Relaxed structures from a DFT study of Rh(C2H4)2Cp adsorbed on Si-terminated MnP-type RhSi(011) (axes b < a < c)

They can include metastable forms and reference structures, such as a clean host or a free molecule. Learned potentials proposed many of the starting structures, and made any amorphous part.

A slab (C9H13Rh49Si48), relaxed in rev-vdW-DF2 with the first 48 atoms held:
119
Lattice="13.2151 0 0 -5.5688 11.9845 0 0 0 27.5" pbc="T T F"
Si 12.645 1.027 6
Si 5.431 1.414 6
Si 7.949 4.023 6
Si 0.735 4.41 6
Si 3.253 7.019 6
Si 9.255 7.406 6
Si -1.443 10.016 6
Si 4.559 10.403 6
Rh 10.353 0.718 6.726
Rh 1.421 2.201 6.726
Rh 5.657 3.714 6.726
Rh 9.94 5.197 6.726
Rh 0.961 6.71 6.726
Rh 5.244 8.194 6.726
Rh -3.735 9.707 6.726
Rh 0.548 11.19 6.726
Rh 3.475 0.243 6.992
Rh 7.711 1.756 6.992
Rh -1.221 3.239 6.992
Rh 3.015 4.752 6.992
Rh 7.298 6.235 6.992
Rh -1.681 7.748 6.992
Rh 2.602 9.231 6.992
Rh 6.838 10.744 6.992
Si 3.701 2.543 7.718
Si 9.702 2.93 7.718
Si -0.995 5.539 7.718
Si 5.006 5.926 7.718
Si 7.524 8.535 7.718
Si 0.31 8.922 7.718
Si 2.828 11.531 7.718
Si -4.386 11.918 7.718
Si 0.161 2.173 8.795
Si 6.162 2.559 8.795
Si 8.68 5.169 8.795
Si 1.466 5.556 8.795
Si 3.984 8.165 8.795
Si -3.23 8.552 8.795
Si -0.712 11.161 8.795
Si 5.289 11.548 8.795
Rh 6.848 0.35 9.521
Rh 11.084 1.863 9.521
Rh 2.152 3.346 9.521
Rh 6.388 4.859 9.521
Rh -2.544 6.343 9.521
Rh 1.692 7.856 9.521
Rh 5.975 9.339 9.521
Rh -3.004 10.852 9.521
Rh 4.223 1.396 9.734
Rh 8.44 2.92 9.724
Rh -0.472 4.392 9.72
Rh 3.746 5.916 9.733
Rh 8.046 7.388 9.735
Rh -0.95 8.912 9.733
Rh 3.351 10.384 9.729
Rh 7.567 11.913 9.733
Si 9.135 0.718 10.483
Si 1.93 1.084 10.478
Si 4.428 3.706 10.482
Si 10.447 4.075 10.472
Si -0.269 6.699 10.48
Si 5.754 7.074 10.484
Si 8.249 9.702 10.48
Si 1.058 10.073 10.479
Si 5.616 0.474 11.662
Si 11.662 0.821 11.698
Si 0.916 3.465 11.654
Si 7.016 3.785 11.662
Si 9.437 6.447 11.67
Si 2.316 6.791 11.665
Si 4.742 9.454 11.659
Si -2.383 9.784 11.663
Rh 7.72 1.571 12.24
Rh -1.378 3.167 12.219
Rh 3.315 0.172 12.266
Rh 3.013 4.579 12.268
Rh 7.141 6.157 12.272
Rh -1.686 7.57 12.263
Rh 2.442 9.159 12.266
Rh 6.831 10.577 12.268
Rh 0.709 1.167 12.492
Rh 5.015 2.644 12.506
Rh 9.236 4.13 12.49
Rh 0.322 5.642 12.501
Rh 4.542 7.163 12.507
Rh 8.836 8.633 12.497
Rh -0.161 10.158 12.498
Rh 4.142 11.63 12.482
Si 2.705 2.346 13.037
Si 5.243 4.948 13.041
Si -1.987 5.324 13.019
Si 0.542 7.945 13.041
Si 6.538 8.341 13.039
Si -4.155 10.942 13.034
Si 1.834 11.339 13.023
Si 9.951 1.931 13.329
H -0.803 2.696 14.584
H 4.65 10.835 14.731
H 7.505 2.015 14.793
H 8.822 4.082 15.152
C -1.077 2.603 15.642
H 10.913 4.355 15.635
C 4.658 11.368 15.684
Rh 10.092 1.651 15.842
C 7.896 2.259 15.788
C 8.641 3.405 15.995
H 6.828 11.754 15.977
C 11.281 3.518 16.232
H 2.503 11.471 16.238
H -0.402 2.004 16.254
C 5.809 11.868 16.344
C 3.535 11.721 16.476
H 7.416 1.761 16.633
H 8.74 3.837 16.992
H 11.266 3.667 17.314
C 10.972 0.394 17.648
C 9.585 0.303 17.731
H 11.636 0.825 18.394
H 8.962 0.64 18.556

A slab (C9H13Rh49Si48), relaxed in rev-vdW-DF2 with the first 48 atoms held:
119
Lattice="13.2151 0 0 -5.5688 11.9845 0 0 0 27.5" pbc="T T F"
Si 12.645 1.027 6
Si 5.431 1.414 6
Si 7.949 4.023 6
Si 0.735 4.41 6
Si 3.253 7.019 6
Si 9.255 7.406 6
Si -1.443 10.016 6
Si 4.559 10.403 6
Rh 10.353 0.718 6.726
Rh 1.421 2.201 6.726
Rh 5.657 3.714 6.726
Rh 9.94 5.197 6.726
Rh 0.961 6.71 6.726
Rh 5.244 8.194 6.726
Rh -3.735 9.707 6.726
Rh 0.548 11.19 6.726
Rh 3.475 0.243 6.992
Rh 7.711 1.756 6.992
Rh -1.221 3.239 6.992
Rh 3.015 4.752 6.992
Rh 7.298 6.235 6.992
Rh -1.681 7.748 6.992
Rh 2.602 9.231 6.992
Rh 6.838 10.744 6.992
Si 3.701 2.543 7.718
Si 9.702 2.93 7.718
Si -0.995 5.539 7.718
Si 5.006 5.926 7.718
Si 7.524 8.535 7.718
Si 0.31 8.922 7.718
Si 2.828 11.531 7.718
Si -4.386 11.918 7.718
Si 0.161 2.173 8.795
Si 6.162 2.559 8.795
Si 8.68 5.169 8.795
Si 1.466 5.556 8.795
Si 3.984 8.165 8.795
Si -3.23 8.552 8.795
Si -0.712 11.161 8.795
Si 5.289 11.548 8.795
Rh 6.848 0.35 9.521
Rh 11.084 1.863 9.521
Rh 2.152 3.346 9.521
Rh 6.388 4.859 9.521
Rh -2.544 6.343 9.521
Rh 1.692 7.856 9.521
Rh 5.975 9.339 9.521
Rh -3.004 10.852 9.521
Rh 4.224 1.396 9.725
Rh 8.441 2.919 9.732
Rh -0.473 4.392 9.733
Rh 3.745 5.915 9.733
Rh 8.047 7.389 9.73
Rh -0.952 8.915 9.734
Rh 3.35 10.385 9.733
Rh 7.567 11.906 9.728
Si 9.125 0.709 10.482
Si 1.931 1.079 10.471
Si 4.428 3.704 10.483
Si 10.45 4.078 10.483
Si -0.269 6.704 10.481
Si 5.753 7.078 10.477
Si 8.259 9.706 10.487
Si 1.058 10.072 10.478
Si 5.611 0.47 11.658
Si 11.712 0.79 11.661
Si 0.922 3.459 11.667
Si 7.014 3.794 11.662
Si 9.443 6.457 11.659
Si 2.315 6.79 11.663
Si 4.747 9.464 11.663
Si -2.416 9.805 11.684
Rh 3.312 0.171 12.239
Rh 7.711 1.583 12.267
Rh -1.376 3.163 12.27
Rh 3.014 4.578 12.27
Rh 7.14 6.164 12.258
Rh -1.684 7.582 12.269
Rh 2.445 9.162 12.267
Rh 6.851 10.563 12.262
Rh 0.721 1.149 12.485
Rh 5.02 2.646 12.506
Rh 9.24 4.168 12.505
Rh 0.32 5.64 12.501
Rh 4.538 7.162 12.497
Rh 8.845 8.635 12.483
Rh -0.161 10.157 12.49
Rh 4.146 11.634 12.509
Si 9.94 1.954 13.041
Si 2.714 2.338 13.03
Si 5.243 4.952 13.04
Si -1.98 5.346 13.042
Si 0.546 7.947 13.036
Si 6.533 8.341 13.023
Si 1.837 11.335 13.036
Si -4.15 10.929 13.274
H -1.847 11.728 14.729
H 0.091 1.255 14.847
H -3.422 8.467 14.886
H 6.371 10.929 15.131
H -1.621 9.977 15.244
C -1.975 10.978 15.515
H 8.09 8.453 15.588
C 0.076 0.62 15.737
C 9.135 8.745 15.717
C 6.991 11.396 15.897
Rh -4.041 10.856 16.207
C -2.047 11.384 16.857
C 0.773 0.874 16.955
C -3.547 8.933 17.005
H 3.548 0.468 17.086
H 1.425 1.724 17.14
H -2.472 8.812 17.16
C 7.197 10.931 17.24
H 6.76 10.031 17.668
H -1.727 10.736 17.673
H 9.059 8.761 17.895
C -5.154 11.847 17.907
H -4.808 11.777 18.934

A slab (C9H13Rh49Si48), relaxed in rev-vdW-DF2 with the first 48 atoms held:
119
Lattice="13.2151 0 0 -5.5688 11.9845 0 0 0 27.5" pbc="T T F"
Si 12.645 1.027 6
Si 5.431 1.414 6
Si 7.949 4.023 6
Si 0.735 4.41 6
Si 3.253 7.019 6
Si 9.255 7.406 6
Si -1.443 10.016 6
Si 4.559 10.403 6
Rh 10.353 0.718 6.726
Rh 1.421 2.201 6.726
Rh 5.657 3.714 6.726
Rh 9.94 5.197 6.726
Rh 0.961 6.71 6.726
Rh 5.244 8.194 6.726
Rh -3.735 9.707 6.726
Rh 0.548 11.19 6.726
Rh 3.475 0.243 6.992
Rh 7.711 1.756 6.992
Rh -1.221 3.239 6.992
Rh 3.015 4.752 6.992
Rh 7.298 6.235 6.992
Rh -1.681 7.748 6.992
Rh 2.602 9.231 6.992
Rh 6.838 10.744 6.992
Si 3.701 2.543 7.718
Si 9.702 2.93 7.718
Si -0.995 5.539 7.718
Si 5.006 5.926 7.718
Si 7.524 8.535 7.718
Si 0.31 8.922 7.718
Si 2.828 11.531 7.718
Si -4.386 11.918 7.718
Si 0.161 2.173 8.795
Si 6.162 2.559 8.795
Si 8.68 5.169 8.795
Si 1.466 5.556 8.795
Si 3.984 8.165 8.795
Si -3.23 8.552 8.795
Si -0.712 11.161 8.795
Si 5.289 11.548 8.795
Rh 6.848 0.35 9.521
Rh 11.084 1.863 9.521
Rh 2.152 3.346 9.521
Rh 6.388 4.859 9.521
Rh -2.544 6.343 9.521
Rh 1.692 7.856 9.521
Rh 5.975 9.339 9.521
Rh -3.004 10.852 9.521
Rh 4.227 1.396 9.732
Rh 8.441 2.92 9.724
Rh -0.473 4.392 9.733
Rh 3.746 5.916 9.733
Rh 8.047 7.388 9.733
Rh -0.951 8.912 9.73
Rh 3.35 10.382 9.726
Rh 7.569 11.908 9.734
Si 9.12 0.706 10.473
Si 1.934 1.083 10.479
Si 4.429 3.705 10.477
Si 10.449 4.079 10.481
Si -0.266 6.702 10.482
Si 5.754 7.076 10.482
Si 8.25 9.697 10.484
Si 1.062 10.083 10.483
Si 5.652 0.441 11.688
Si 11.699 0.791 11.669
Si 0.921 3.462 11.662
Si 7.016 3.789 11.657
Si 9.444 6.463 11.665
Si 2.323 6.794 11.66
Si 4.734 9.458 11.662
Si -2.38 9.783 11.658
Rh 7.71 1.581 12.233
Rh 2.428 9.164 12.246
Rh 3.325 0.168 12.264
Rh -1.379 3.161 12.266
Rh 3.019 4.58 12.264
Rh 7.144 6.162 12.268
Rh -1.675 7.575 12.27
Rh 6.832 10.57 12.27
Rh 0.718 1.167 12.497
Rh 5.018 2.635 12.493
Rh 9.241 4.169 12.502
Rh 0.326 5.635 12.499
Rh 4.544 7.163 12.506
Rh 8.842 8.637 12.507
Rh -0.152 10.158 12.483
Rh 4.114 11.621 12.491
Si 9.929 1.943 13.024
Si 2.717 2.345 13.031
Si 5.247 4.943 13.036
Si -1.977 5.34 13.042
Si 0.563 7.938 13.033
Si 6.537 8.339 13.04
Si -4.148 10.944 13.038
Si 1.807 11.341 13.314
H 7.145 1.86 14.587
H -1.023 10.091 14.642
H 3.994 10.878 14.99
H 2.994 9.339 15.054
H 4.281 0.622 15.536
C 3.255 10.284 15.54
C -0.661 10.468 15.602
C 7.12 1.632 15.659
H 9.182 1.032 15.764
Rh 1.405 11.417 15.993
C -0.806 11.796 16.082
H 6.301 2.095 16.215
C 8.251 1.172 16.323
H 0.334 8.68 16.5
C 0.047 9.727 16.585
C 3.123 10.442 16.927
H 8.364 1.315 17.401
H 2.744 9.612 17.526
H 3.746 11.153 17.471
C -0.327 11.831 17.452
C 0.182 10.562 17.764
H 5.237 0.715 18.106
H 0.637 10.267 18.706

A slab (C9H13Rh49Si48), relaxed in rev-vdW-DF2 with the first 48 atoms held:
119
Lattice="13.2151 0 0 -5.5688 11.9845 0 0 0 27.5" pbc="T T F"
Si 12.645 1.027 6
Si 5.431 1.414 6
Si 7.949 4.023 6
Si 0.735 4.41 6
Si 3.253 7.019 6
Si 9.255 7.406 6
Si -1.443 10.016 6
Si 4.559 10.403 6
Rh 10.353 0.718 6.726
Rh 1.421 2.201 6.726
Rh 5.657 3.714 6.726
Rh 9.94 5.197 6.726
Rh 0.961 6.71 6.726
Rh 5.244 8.194 6.726
Rh -3.735 9.707 6.726
Rh 0.548 11.19 6.726
Rh 3.475 0.243 6.992
Rh 7.711 1.756 6.992
Rh -1.221 3.239 6.992
Rh 3.015 4.752 6.992
Rh 7.298 6.235 6.992
Rh -1.681 7.748 6.992
Rh 2.602 9.231 6.992
Rh 6.838 10.744 6.992
Si 3.701 2.543 7.718
Si 9.702 2.93 7.718
Si -0.995 5.539 7.718
Si 5.006 5.926 7.718
Si 7.524 8.535 7.718
Si 0.31 8.922 7.718
Si 2.828 11.531 7.718
Si -4.386 11.918 7.718
Si 0.161 2.173 8.795
Si 6.162 2.559 8.795
Si 8.68 5.169 8.795
Si 1.466 5.556 8.795
Si 3.984 8.165 8.795
Si -3.23 8.552 8.795
Si -0.712 11.161 8.795
Si 5.289 11.548 8.795
Rh 6.848 0.35 9.521
Rh 11.084 1.863 9.521
Rh 2.152 3.346 9.521
Rh 6.388 4.859 9.521
Rh -2.544 6.343 9.521
Rh 1.692 7.856 9.521
Rh 5.975 9.339 9.521
Rh -3.004 10.852 9.521
Rh 4.226 1.399 9.731
Rh 8.44 2.923 9.734
Rh -0.472 4.393 9.732
Rh 3.744 5.914 9.725
Rh 8.046 7.388 9.728
Rh -0.951 8.911 9.732
Rh 3.35 10.385 9.732
Rh 7.569 11.907 9.732
Si 9.123 0.711 10.48
Si 1.93 1.085 10.475
Si 4.438 3.713 10.493
Si 10.451 4.08 10.475
Si -0.267 6.701 10.486
Si 5.755 7.07 10.475
Si 8.252 9.696 10.481
Si 1.057 10.072 10.483
Si 5.62 0.469 11.664
Si 11.709 0.797 11.66
Si 0.925 3.475 11.665
Si 6.975 3.814 11.68
Si 9.433 6.463 11.662
Si 2.318 6.784 11.66
Si 4.744 9.453 11.664
Si -2.377 9.785 11.662
Rh 3.318 0.169 12.257
Rh 7.709 1.59 12.268
Rh -1.378 3.171 12.262
Rh 3.032 4.575 12.254
Rh 7.134 6.16 12.253
Rh -1.681 7.576 12.271
Rh 2.445 9.158 12.264
Rh 6.839 10.571 12.266
Rh 0.717 1.171 12.496
Rh 5.025 2.643 12.5
Rh 9.231 4.167 12.49
Rh 0.323 5.643 12.513
Rh 4.541 7.146 12.482
Rh 8.845 8.64 12.505
Rh -0.152 10.161 12.505
Rh 4.144 11.632 12.499
Si 9.942 1.954 13.027
Si 2.717 2.345 13.005
Si -1.986 5.343 13.039
Si 0.55 7.947 13.043
Si 6.54 8.332 13.02
Si -4.147 10.944 13.042
Si 1.843 11.341 13.043
Si 5.24 4.936 13.274
H 7.491 3.644 14.539
H 4.34 7.113 14.79
H 7.867 6.265 15.117
H 3.07 3.932 15.245
C 7.35 4.121 15.507
H 2.994 6.103 15.538
H 4.234 2.589 15.718
C 3.994 6.53 15.657
C 7.561 5.495 15.824
C 3.798 3.561 15.969
Rh 5.394 4.973 16.272
C 6.945 3.455 16.709
H 6.703 2.397 16.792
C 4.513 6.835 16.924
H 5.297 7.591 17.005
C 7.355 5.656 17.236
C 3.772 4.024 17.299
H 3.005 4.739 17.606
C 6.992 4.401 17.787
H 7.451 6.588 17.787
H 3.931 6.679 17.834
H 4.173 3.411 18.11
H 6.755 4.201 18.829
